Relaxed crystal structures

ZnTiNb2O8 (P2), relaxed in HSE06:
{"group": "P2", "cell": {"a": 4.687, "b": 5.687, "c": 4.952, "beta": 91.57}, "sites": [["Zn", "1a", 0, 0, 0], ["Ti", "1c", 0.5, 0.4718, 0], ["Nb", "1b", 0, 0.6179, 0.5], ["Nb", "1d", 0.5, 0.1108, 0.5], ["O", "2e", 0.2262, 0.9128, 0.3432], ["O", "2e", 0.2423, 0.6738, 0.8195], ["O", "2e", 0.2619, 0.4224, 0.3204], ["O", "2e", 0.2945, 0.2019, 0.8136]]}

ZnTiNb2O8 (C2/c), relaxed in HSE06:
{"group": "C2/c", "cell": {"a": 9.327, "b": 11.375, "c": 4.976, "beta": 90.08}, "sites": [["Zn", "4e", 0, 0.3393, 0.25], ["Ti", "4e", 0, 0.8392, 0.25], ["Nb", "8f", 0.254, 0.093, 0.2514], ["O", "8f", 0.1173, 0.304, 0.5969], ["O", "8f", 0.1152, 0.8152, 0.5716], ["O", "8f", 0.1453, 0.4489, 0.068], ["O", "8f", 0.131, 0.9378, 0.0818]]}

CaNbO4 (Imma), relaxed in HSE06:
{"group": "Imma", "cell": {"a": 7.561, "b": 7.49, "c": 10.543}, "sites": [["Nb", "4a", 0, 0, 0], ["Nb", "4c", 0.25, 0.25, 0.25], ["Ca", "4b", 0, 0, 0.5], ["Ca", "4d", 0.25, 0.25, 0.75], ["O", "4e", 0, 0.25, 0.312], ["O", "4e", 0, 0.25, 0.9298], ["O", "16j", 0.1834, 0.0611, 0.1271], ["O", "8i", 0.0951, 0.25, 0.583]]}
